Relaxed structures: Cmcm TiSi2(010) on Pmmn Ag3Sn(001)

7 cells of TiSi2(010) on 3 of Ag3Sn(001), with [20-1] along [110]; the film is strained by +1.7% and −3.6% in the plane and +0.6% along its normal. The learned potential PET-MAD placed the film on the substrate, for up to three pairs of terminations. DFT then relaxed up to 6 Å on each side of the interface, with the rest of the substrate held and the rest of the film rigid, and the same atoms of each slab alone.

The interface (54 Ag, 56 Si, 18 Sn and 28 Ti atoms), relaxed in r2SCAN+rVV10:
156
Lattice="4.7635 6.0215 0 -9.527 6.0215 0 0 0 40.32" pbc="T T F"
Sn -7.144 6.023 6.523
Sn -2.381 6.023 6.523
Sn 2.383 6.023 6.523
Ag -2.38 3.011 6.756
Ag -7.143 9.032 6.756
Ag -2.38 9.032 6.756
Ag 0.004 1.472 7.398
Ag -4.762 4.548 7.402
Ag 0.002 4.548 7.402
Ag -4.76 7.494 7.398
Ag 0.004 7.494 7.398
Ag -4.762 10.569 7.402
Ag -7.145 4.544 9.153
Ag -2.381 4.544 9.153
Ag 2.382 4.544 9.153
Ag -7.144 7.495 9.15
Ag -2.381 7.495 9.15
Ag 2.383 7.495 9.15
Sn 0 3.009 10.008
Ag -4.765 6.021 9.953
Ag -0.002 6.021 9.953
Ag 4.762 6.021 9.953
Sn -4.764 9.031 10.008
Sn 0 9.031 10.008
Sn -7.145 6.022 11.733
Sn -2.382 6.021 11.733
Sn 2.382 6.021 11.733
Ag -2.382 3.011 11.758
Ag 2.382 3.011 11.758
Ag -2.382 9.032 11.758
Ag 0 1.505 12.604
Ag -4.763 4.517 12.604
Ag 0 4.517 12.604
Ag -4.763 7.526 12.604
Ag 0 7.526 12.604
Ag -4.763 10.538 12.604
Ag -2.382 1.506 14.289
Ag -7.145 4.516 14.289
Ag -2.382 4.516 14.289
Ag 2.382 4.516 14.289
Ag -7.145 7.528 14.289
Ag -2.382 7.527 14.289
Ag 0 0 15.135
Ag -4.763 6.021 15.135
Ag 0 6.021 15.135
Sn -4.764 3.011 15.16
Sn 0 3.011 15.16
Sn -4.763 9.032 15.16
Ag -2.383 3.011 16.92
Sn -7.148 6.023 16.984
Sn -2.399 6.009 16.965
Sn 2.397 6.032 16.969
Ag -7.112 9.031 16.991
Ag -2.418 9.036 16.98
Ag 0.004 1.522 17.731
Ag -4.772 4.504 17.731
Ag 0.013 4.498 17.655
Ag -0.018 7.548 17.652
Ag -4.764 7.512 17.787
Ag -4.766 10.553 17.793
Ag -2.383 4.532 19.537
Ag 2.372 7.517 19.536
Ag 2.404 4.568 19.598
Ag -2.402 7.48 19.584
Ag -7.136 7.566 19.594
Ag -2.398 10.497 19.586
Ag -0.005 6.026 20.092
Ag -0.06 0.145 20.248
Sn -0.072 3.182 20.194
Sn 0.06 8.873 20.189
Sn -4.76 9.02 20.213
Ag -4.71 5.883 20.255
Si -7.176 6.014 21.812
Ti -2.411 3.004 22.318
Ti 1.702 5.591 22.344
Ti -1.762 6.433 22.335
Ti 1.062 2.088 22.437
Ti -5.884 3.916 22.43
Ti -5.218 7.363 22.498
Ti -4.377 10.689 22.494
Si -1.011 0.834 22.899
Si -0.353 4.309 22.866
Si -3.815 5.173 22.9
Si 0.292 7.716 22.859
Si -3.097 8.56 22.935
Si -6.493 9.489 22.937
Si -5.646 5.637 24.34
Si -8.708 6.389 24.342
Si 1.327 3.889 24.513
Si -2.076 4.717 24.455
Si 2.012 7.311 24.454
Si -1.388 8.137 24.509
Si -4.794 9.025 24.543
Ti -0.703 2.565 25.136
Ti -4.123 3.44 25.136
Ti 3.398 5.18 25.149
Ti -3.46 6.847 25.148
Ti -0.031 6.014 25.15
Ti -6.844 7.78 25.211
Ti -2.745 10.267 25.21
Si -1.044 0.857 27.13
Si 0.992 2.144 27.137
Si -2.413 3.003 27.117
Si -5.818 3.861 27.137
Si -0.372 4.293 27.135
Si -3.782 5.149 27.129
Si 1.675 5.591 27.13
Si -7.176 6.013 27.146
Si -1.737 6.436 27.129
Si -5.14 7.299 27.141
Si 0.309 7.734 27.134
Si -3.092 8.581 27.149
Si -6.497 9.467 27.15
Si -4.45 10.749 27.142
Ti 1.33 3.863 29.135
Ti -2.073 4.723 29.135
Ti -5.475 5.584 29.135
Ti -8.878 6.444 29.135
Ti 2.01 7.304 29.135
Ti -1.392 8.164 29.135
Ti -4.795 9.024 29.135
Si -0.713 2.573 29.763
Si -4.116 3.433 29.763
Si 3.37 5.154 29.763
Si -0.033 6.014 29.763
Si -3.435 6.874 29.763
Si -6.838 7.734 29.763
Si -2.755 10.315 29.763
Si 0.985 2.141 31.382
Si -2.417 3.001 31.382
Si -5.82 3.861 31.382
Si 1.666 5.582 31.382
Si -1.737 6.442 31.382
Si -5.139 7.302 31.382
Si -4.459 10.743 31.382
Ti -1.054 0.85 31.891
Ti -0.374 4.291 31.891
Ti -3.776 5.151 31.891
Ti -7.179 6.011 31.891
Ti 0.307 7.732 31.891
Ti -3.096 8.592 31.891
Ti -6.498 9.452 31.891
Si -0.714 2.574 33.93
Si -4.116 3.434 33.93
Si 1.326 3.863 33.917
Si -2.076 4.723 33.917
Si 3.37 5.155 33.93
Si -5.479 5.583 33.917
Si -0.033 6.015 33.93
Si -8.881 6.443 33.917
Si -3.436 6.875 33.93
Si 2.007 7.304 33.917
Si -6.838 7.735 33.93
Si -1.396 8.164 33.917
Si -4.798 9.024 33.917
Si -2.755 10.316 33.93

The strained slab of Cmcm TiSi2(010) alone (56 Si and 28 Ti atoms), relaxed in r2SCAN+rVV10:
84
Lattice="4.7635 6.0215 0 -9.527 6.0215 0 0 0 25.6" pbc="T T F"
Si -7.181 6.017 6.347
Si -0.346 4.265 6.795
Si 0.284 7.77 6.88
Ti 1.019 2.098 6.966
Ti -5.852 3.919 6.974
Ti 1.633 5.636 7.014
Ti -1.697 6.39 7.015
Ti -5.194 7.305 7.013
Ti -4.401 10.746 7.012
Ti -2.409 3.006 7.051
Si -3.091 8.577 7.399
Si -6.503 9.474 7.409
Si -1.037 0.853 7.498
Si -3.79 5.157 7.505
Si 1.203 3.901 8.893
Si -1.946 4.674 8.929
Si -5.676 5.659 8.862
Si -8.679 6.374 8.857
Si 1.896 7.353 8.94
Si -1.287 8.136 8.908
Si -4.795 9.026 9.027
Ti -0.708 2.502 9.717
Ti -4.117 3.503 9.712
Ti 3.364 5.167 9.665
Ti -3.431 6.862 9.668
Ti -6.86 7.824 9.737
Ti -2.735 10.233 9.737
Ti -0.033 6.021 9.75
Si -1.054 0.848 11.681
Si 0.981 2.145 11.684
Si -2.414 3.006 11.676
Si -5.809 3.866 11.683
Si -0.371 4.289 11.688
Si -3.775 5.162 11.681
Si 1.667 5.587 11.681
Si -7.178 6.017 11.686
Si -1.733 6.445 11.682
Si -5.138 7.309 11.671
Si 0.306 7.743 11.688
Si -3.086 8.588 11.693
Si -6.507 9.466 11.693
Si -4.455 10.745 11.672
Ti 1.328 3.866 13.69
Ti -2.074 4.726 13.69
Ti -5.477 5.586 13.69
Ti -8.879 6.446 13.69
Ti 2.009 7.306 13.69
Ti -1.394 8.167 13.69
Ti -4.796 9.027 13.69
Si -0.715 2.576 14.318
Si -4.117 3.436 14.318
Si 3.369 5.156 14.318
Si -0.034 6.016 14.318
Si -3.437 6.877 14.318
Si -6.839 7.737 14.318
Si -2.756 10.317 14.318
Si 0.984 2.143 15.937
Si -2.419 3.003 15.937
Si -5.821 3.864 15.937
Si 1.664 5.584 15.937
Si -1.738 6.444 15.937
Si -5.141 7.305 15.937
Si -4.46 10.745 15.937
Ti -1.056 0.853 16.446
Ti -0.375 4.293 16.446
Ti -3.778 5.154 16.446
Ti -7.18 6.014 16.446
Ti 0.305 7.734 16.446
Ti -3.097 8.595 16.446
Ti -6.5 9.455 16.446
Si -0.715 2.576 18.486
Si -4.117 3.437 18.486
Si 1.325 3.865 18.473
Si -2.078 4.726 18.473
Si 3.368 5.157 18.486
Si -5.48 5.586 18.473
Si -0.034 6.017 18.486
Si -8.883 6.446 18.473
Si -3.437 6.878 18.486
Si 2.005 7.306 18.473
Si -6.839 7.738 18.486
Si -1.397 8.166 18.473
Si -4.8 9.027 18.473
Si -2.756 10.318 18.486

The interface (54 Ag, 56 Si, 18 Sn and 28 Ti atoms), relaxed in r2SCAN+rVV10:
156
Lattice="4.7635 6.0215 0 -9.527 6.0215 0 0 0 40.96" pbc="T T F"
Sn -7.144 6.023 6.744
Sn -2.381 6.023 6.744
Sn 2.383 6.023 6.744
Ag -2.38 3.011 6.977
Ag -7.143 9.032 6.977
Ag -2.38 9.032 6.977
Ag 0.004 1.472 7.619
Ag -4.762 4.548 7.623
Ag 0.002 4.548 7.623
Ag -4.76 7.494 7.619
Ag 0.004 7.494 7.619
Ag -4.762 10.569 7.623
Ag -7.145 4.544 9.374
Ag -2.381 4.544 9.374
Ag 2.382 4.544 9.374
Ag -7.144 7.495 9.372
Ag -2.381 7.495 9.372
Ag 2.383 7.495 9.372
Sn 0 3.009 10.23
Ag -4.765 6.021 10.174
Ag -0.002 6.021 10.174
Ag 4.762 6.021 10.174
Sn -4.764 9.031 10.23
Sn 0 9.031 10.23
Ag -2.382 3.011 11.98
Ag 2.382 3.011 11.98
Sn -7.145 6.022 11.954
Sn -2.382 6.021 11.954
Sn 2.382 6.021 11.954
Ag -2.382 9.032 11.98
Ag 0 1.505 12.826
Ag -4.763 4.517 12.826
Ag 0 4.517 12.826
Ag -4.763 7.526 12.826
Ag 0 7.526 12.826
Ag -4.763 10.538 12.826
Ag -2.382 1.506 14.51
Ag -7.145 4.516 14.51
Ag -2.382 4.516 14.51
Ag 2.382 4.516 14.51
Ag -7.145 7.528 14.51
Ag -2.382 7.527 14.51
Ag 0 0 15.357
Sn -4.764 3.011 15.382
Sn 0 3.011 15.382
Ag -4.763 6.021 15.357
Ag 0 6.021 15.357
Sn -4.763 9.032 15.382
Ag -2.37 3.021 17.153
Ag 2.362 2.999 17.154
Sn -7.159 6.028 17.211
Sn -2.374 6.017 17.208
Sn 2.377 6.021 17.246
Ag -2.384 9.033 17.25
Ag -4.76 4.54 17.907
Ag -4.772 7.504 17.907
Ag 0.013 7.539 17.92
Ag -4.784 10.525 17.917
Ag -0.023 1.492 17.957
Ag 0.009 4.53 17.959
Ag -2.358 1.625 19.828
Ag 2.332 4.398 19.823
Ag -2.325 4.507 19.785
Ag -7.227 7.538 19.785
Ag -7.223 4.722 19.916
Ag -2.334 7.32 19.914
Sn -4.582 8.987 20.307
Sn -0.212 9.078 20.303
Sn -0.014 3.01 20.446
Ag 4.557 5.913 20.408
Ag -4.78 6.022 20.415
Ag 0.179 6.13 20.414
Si -3.016 5.564 22.212
Si -6.554 6.469 22.211
Si -2.402 9.026 22.237
Si 1.026 8.155 22.426
Si -5.837 9.902 22.423
Si -0.349 1.244 22.576
Si 0.306 4.767 22.579
Ti 1.676 2.58 22.977
Ti -1.719 3.43 22.976
Ti -5.131 4.324 22.976
Ti 2.359 6.018 22.98
Ti -1.066 6.907 23.01
Ti -4.441 7.712 22.977
Ti -3.741 11.145 23.008
Si -0.022 3.006 24.947
Si -3.427 3.874 24.948
Si -1.395 5.165 24.944
Si -4.786 6.017 24.933
Si -8.177 6.869 24.943
Si -6.145 8.159 24.949
Si -0.709 8.602 24.946
Si -4.099 9.453 24.946
Si -2.067 1.715 24.958
Si 2.023 4.298 24.958
Si -6.818 4.717 24.956
Si 4.064 5.586 24.966
Si 0.655 6.448 24.967
Si -2.754 7.316 24.956
Ti -0.362 1.286 26.964
Ti 0.317 4.726 26.964
Ti -3.086 5.589 26.972
Ti -6.486 6.445 26.972
Ti 0.999 8.171 26.967
Ti -2.404 9.028 26.977
Ti -5.808 9.885 26.967
Si 1.679 2.576 27.567
Si -1.724 3.437 27.567
Si -5.126 4.297 27.567
Si 2.359 6.017 27.567
Si -1.043 6.877 27.567
Si -4.446 7.738 27.567
Si -3.765 11.179 27.567
Si -0.021 3.005 29.158
Si -3.424 3.865 29.158
Si -6.826 4.725 29.158
Si 4.062 5.585 29.158
Si 0.659 6.446 29.158
Si -2.743 7.306 29.158
Si -6.146 8.166 29.158
Ti -2.062 1.714 29.735
Ti 2.021 4.294 29.735
Ti -1.382 5.154 29.735
Ti -4.784 6.015 29.735
Ti -8.187 6.875 29.735
Ti -0.701 8.595 29.735
Ti -4.104 9.456 29.735
Si -0.358 1.287 31.736
Si 1.683 2.577 31.748
Si -1.72 3.437 31.748
Si -5.122 4.298 31.748
Si 0.322 4.728 31.736
Si -3.08 5.588 31.736
Si 2.363 6.018 31.748
Si -6.483 6.448 31.736
Si -1.039 6.878 31.748
Si -4.442 7.738 31.748
Si 1.003 8.168 31.736
Si -2.4 9.029 31.736
Si -5.802 9.889 31.736
Si -3.761 11.179 31.748
Ti -0.02 3.003 33.708
Ti -3.423 3.864 33.708
Ti -6.825 4.724 33.708
Ti 4.063 5.584 33.708
Ti 0.66 6.444 33.708
Ti -2.742 7.304 33.708
Ti -6.145 8.165 33.708
Si -2.061 1.712 34.332
Si 2.022 4.293 34.332
Si -1.381 5.153 34.332
Si -4.783 6.013 34.332
Si -8.186 6.874 34.332
Si -0.7 8.594 34.332
Si -4.103 9.454 34.332

The strained slab of Cmcm TiSi2(010) alone (56 Si and 28 Ti atoms), relaxed in r2SCAN+rVV10:
84
Lattice="4.7635 6.0215 0 -9.527 6.0215 0 0 0 25.6" pbc="T T F"
Si -0.365 1.285 6.939
Si 0.315 4.726 6.939
Si -3.087 5.586 6.939
Si -6.49 6.447 6.939
Si 0.996 8.167 6.939
Si -2.407 9.027 6.939
Si -5.809 9.887 6.939
Ti 1.676 2.576 7.427
Ti -1.727 3.436 7.427
Ti -5.129 4.296 7.427
Ti 2.357 6.017 7.427
Ti -1.046 6.877 7.427
Ti -4.449 7.737 7.427
Ti -3.768 11.178 7.427
Si -2.067 1.715 9.394
Si -0.025 3.006 9.399
Si -3.428 3.866 9.399
Si 2.016 4.296 9.394
Si -6.83 4.726 9.399
Si -1.386 5.156 9.394
Si 4.058 5.586 9.399
Si -4.789 6.016 9.394
Si 0.655 6.447 9.399
Si -8.191 6.877 9.394
Si -2.747 7.307 9.399
Si -6.15 8.167 9.399
Si -0.706 8.597 9.394
Si -4.108 9.458 9.394
Ti -0.366 1.286 11.401
Ti 0.315 4.726 11.401
Ti -3.088 5.587 11.401
Ti -6.491 6.447 11.401
Ti 0.995 8.167 11.401
Ti -2.408 9.027 11.401
Ti -5.81 9.888 11.401
Si 1.675 2.576 12.011
Si -1.727 3.436 12.011
Si -5.13 4.297 12.011
Si 2.356 6.017 12.011
Si -1.047 6.877 12.011
Si -4.449 7.737 12.011
Si -3.769 11.178 12.011
Si -0.025 3.004 13.602
Si -3.427 3.865 13.602
Si -6.83 4.725 13.602
Si 4.058 5.585 13.602
Si 0.656 6.445 13.602
Si -2.747 7.306 13.602
Si -6.149 8.166 13.602
Ti -2.066 1.713 14.178
Ti 2.017 4.294 14.178
Ti -1.385 5.154 14.178
Ti -4.788 6.014 14.178
Ti -8.19 6.875 14.178
Ti -0.705 8.595 14.178
Ti -4.107 9.455 14.178
Si -0.362 1.287 16.18
Si 1.679 2.577 16.192
Si -1.723 3.437 16.192
Si -5.126 4.297 16.192
Si 0.319 4.727 16.18
Si -3.084 5.588 16.18
Si 2.36 6.018 16.192
Si -6.486 6.448 16.18
Si -1.043 6.878 16.192
Si -4.445 7.738 16.192
Si 0.999 8.168 16.18
Si -2.403 9.029 16.18
Si -5.806 9.889 16.18
Si -3.765 11.179 16.192
Ti -0.024 3.003 18.152
Ti -3.426 3.863 18.152
Ti -6.829 4.723 18.152
Ti 4.059 5.584 18.152
Ti 0.657 6.444 18.152
Ti -2.746 7.304 18.152
Ti -6.148 8.164 18.152
Si -2.064 1.712 18.776
Si 2.018 4.293 18.776
Si -1.384 5.153 18.776
Si -4.787 6.013 18.776
Si -8.189 6.873 18.776
Si -0.704 8.594 18.776
Si -4.106 9.454 18.776

The interface (54 Ag, 56 Si, 18 Sn and 28 Ti atoms), relaxed in r2SCAN+rVV10:
156
Lattice="4.7635 6.0215 0 -9.527 6.0215 0 0 0 40.96" pbc="T T F"
Sn -7.144 6.023 6.818
Sn -2.381 6.023 6.818
Sn 2.383 6.023 6.818
Ag -2.38 3.011 7.051
Ag -7.143 9.032 7.051
Ag -2.38 9.032 7.051
Ag 0.004 1.472 7.693
Ag -4.762 4.548 7.697
Ag 0.002 4.548 7.697
Ag -4.76 7.494 7.693
Ag 0.004 7.494 7.693
Ag -4.762 10.569 7.697
Ag -7.145 4.544 9.448
Ag -2.381 4.544 9.448
Ag 2.382 4.544 9.448
Ag -7.144 7.495 9.446
Ag -2.381 7.495 9.446
Ag 2.383 7.495 9.446
Ag -4.765 6.021 10.248
Ag -0.002 6.021 10.248
Ag 4.762 6.021 10.248
Sn 0 3.009 10.304
Sn -4.764 9.031 10.304
Sn 0 9.031 10.304
Sn -7.145 6.022 12.028
Sn -2.382 6.021 12.028
Sn 2.382 6.021 12.028
Ag -2.382 3.011 12.054
Ag 2.382 3.011 12.054
Ag -2.382 9.032 12.054
Ag 0 1.505 12.9
Ag -4.763 4.517 12.9
Ag 0 4.517 12.9
Ag -4.763 7.526 12.9
Ag 0 7.526 12.9
Ag -4.763 10.538 12.9
Ag -2.382 1.506 14.584
Ag -7.145 4.516 14.584
Ag -2.382 4.516 14.584
Ag 2.382 4.516 14.584
Ag -7.145 7.528 14.584
Ag -2.382 7.527 14.584
Ag 0 0 15.431
Ag -4.763 6.021 15.431
Ag 0 6.021 15.431
Sn -4.764 3.011 15.456
Sn 0 3.011 15.456
Sn -4.763 9.032 15.456
Sn 2.39 6.028 17.242
Ag -7.128 9.018 17.244
Ag -2.409 9.031 17.246
Ag -2.377 3.018 17.285
Sn -7.153 6.024 17.268
Sn -2.393 6.009 17.287
Ag 0.018 1.501 18.033
Ag -4.799 4.526 18.006
Ag 0.022 4.522 18
Ag -4.784 7.48 18.024
Ag -0.022 7.515 17.96
Ag -4.745 10.565 18.009
Ag 2.412 4.505 19.806
Ag 2.357 7.473 19.826
Ag -2.364 4.561 19.896
Ag -2.382 7.563 19.876
Ag -7.176 7.488 19.961
Ag -2.42 10.542 19.959
Ag 0.003 6.032 20.414
Sn -4.786 9.006 20.379
Sn 0.025 9.015 20.397
Sn -0.021 3.03 20.457
Ag -4.759 5.989 20.494
Ag 4.72 6.022 20.482
Si -2.311 4.599 22.731
Si 3.121 5.043 22.717
Si 1.77 7.134 22.718
Si -3.635 6.704 22.813
Si -7.076 7.579 22.759
Si -1.636 8.013 22.849
Si -2.959 10.183 22.816
Si -1.022 2.483 22.946
Si 1.09 3.754 22.926
Si -5.709 5.45 22.876
Si -0.292 5.884 22.931
Si -4.308 3.248 22.975
Si -9.11 6.311 22.967
Si -5.021 8.876 22.972
Ti -0.608 4.164 24.904
Ti -4.015 5.009 24.883
Ti -7.407 5.873 24.878
Ti 3.477 6.728 24.883
Ti 0.072 7.577 24.892
Ti -3.329 8.45 24.891
Ti -6.73 9.309 24.877
Si 0.755 1.997 25.49
Si -2.647 2.857 25.466
Si 1.443 5.439 25.473
Si -1.976 6.301 25.468
Si -5.373 7.157 25.481
Si -1.294 9.738 25.48
Si -4.687 10.607 25.485
Si -0.95 2.427 27.078
Si -4.349 3.288 27.072
Si 3.134 5.007 27.079
Si -0.268 5.868 27.071
Si -3.668 6.728 27.078
Si -7.071 7.589 27.082
Si -2.988 10.169 27.083
Ti 1.094 3.718 27.68
Ti -2.308 4.578 27.68
Ti -5.711 5.438 27.68
Ti -9.114 6.298 27.68
Ti 1.775 7.159 27.68
Ti -1.628 8.019 27.68
Ti -5.03 8.879 27.68
Si 0.753 2 29.668
Si -2.65 2.86 29.668
Si -0.605 4.148 29.668
Si -4.008 5.008 29.668
Si 1.434 5.441 29.668
Si -7.41 5.869 29.668
Si -1.969 6.301 29.668
Si 3.478 6.729 29.668
Si -5.372 7.161 29.668
Si 0.075 7.589 29.668
Si -3.327 8.449 29.668
Si -6.73 9.309 29.668
Si -1.289 9.742 29.668
Si -4.691 10.602 29.668
Ti -0.949 2.425 31.624
Ti -4.352 3.285 31.624
Ti 3.134 5.006 31.624
Ti -0.268 5.866 31.624
Ti -3.671 6.726 31.624
Ti -7.074 7.586 31.624
Ti -2.99 10.167 31.624
Si 1.092 3.715 32.332
Si -2.311 4.575 32.332
Si -5.713 5.436 32.332
Si -9.116 6.296 32.332
Si 1.772 7.156 32.332
Si -1.63 8.016 32.332
Si -5.033 8.877 32.332
Si -0.611 4.144 34.077
Si -4.014 5.005 34.077
Si -7.416 5.865 34.077
Si 3.472 6.725 34.077
Si 0.069 7.585 34.077
Si -3.333 8.445 34.077
Si -6.736 9.306 34.077
Ti 0.751 1.994 34.254
Ti -2.652 2.854 34.254
Ti 1.431 5.435 34.254
Ti -1.972 6.295 34.254
Ti -5.374 7.155 34.254
Ti -1.291 9.736 34.254
Ti -4.694 10.596 34.254

The strained slab of Cmcm TiSi2(010) alone (56 Si and 28 Ti atoms), relaxed in r2SCAN+rVV10:
84
Lattice="4.7635 6.0215 0 -9.527 6.0215 0 0 0 25.6" pbc="T T F"
Si -0.959 2.423 7.022
Si -4.361 3.283 7.022
Si 3.125 5.004 7.022
Si -0.278 5.864 7.021
Si -3.68 6.724 7.022
Si -7.083 7.584 7.022
Si -3 10.165 7.022
Si 1.083 3.714 7.051
Si -2.319 4.574 7.051
Si -5.722 5.434 7.051
Si -9.124 6.294 7.052
Si 1.764 7.154 7.051
Si -1.639 8.014 7.051
Si -5.041 8.875 7.051
Ti -0.618 4.143 9.151
Ti -4.021 5.003 9.151
Ti -7.423 5.864 9.151
Ti 3.465 6.724 9.151
Ti 0.063 7.584 9.151
Ti -3.34 8.444 9.151
Ti -6.742 9.305 9.151
Si 0.743 1.993 9.632
Si -2.66 2.853 9.632
Si 1.424 5.434 9.632
Si -1.979 6.294 9.632
Si -5.382 7.154 9.632
Si -1.298 9.735 9.632
Si -4.701 10.595 9.632
Si -0.958 2.423 11.263
Si -4.361 3.283 11.263
Si 3.125 5.004 11.263
Si -0.278 5.864 11.263
Si -3.68 6.724 11.263
Si -7.083 7.584 11.263
Si -3 10.165 11.263
Ti 1.083 3.713 11.909
Ti -2.319 4.574 11.909
Ti -5.722 5.434 11.909
Ti -9.124 6.294 11.909
Ti 1.764 7.154 11.909
Ti -1.639 8.014 11.909
Ti -5.041 8.875 11.909
Si 0.742 1.995 13.898
Si -2.66 2.856 13.898
Si -0.616 4.144 13.898
Si -4.019 5.004 13.898
Si 1.423 5.436 13.898
Si -7.421 5.864 13.898
Si -1.98 6.296 13.898
Si 3.467 6.724 13.898
Si -5.382 7.157 13.898
Si 0.065 7.585 13.898
Si -3.338 8.445 13.898
Si -6.741 9.305 13.898
Si -1.299 9.737 13.898
Si -4.702 10.597 13.898
Ti -0.96 2.421 15.854
Ti -4.362 3.281 15.854
Ti 3.123 5.001 15.854
Ti -0.279 5.861 15.854
Ti -3.682 6.722 15.854
Ti -7.084 7.582 15.854
Ti -3.001 10.162 15.854
Si 1.081 3.711 16.561
Si -2.321 4.571 16.561
Si -5.724 5.431 16.561
Si -9.126 6.292 16.561
Si 1.762 7.152 16.561
Si -1.641 8.012 16.561
Si -5.043 8.872 16.561
Si -0.622 4.14 18.306
Si -4.024 5 18.306
Si -7.427 5.86 18.306
Si 3.461 6.72 18.306
Si 0.059 7.581 18.306
Si -3.344 8.441 18.306
Si -6.746 9.301 18.306
Ti 0.74 1.99 18.483
Ti -2.663 2.85 18.483
Ti 1.42 5.431 18.483
Ti -1.982 6.291 18.483
Ti -5.385 7.151 18.483
Ti -1.302 9.732 18.483
Ti -4.704 10.592 18.483
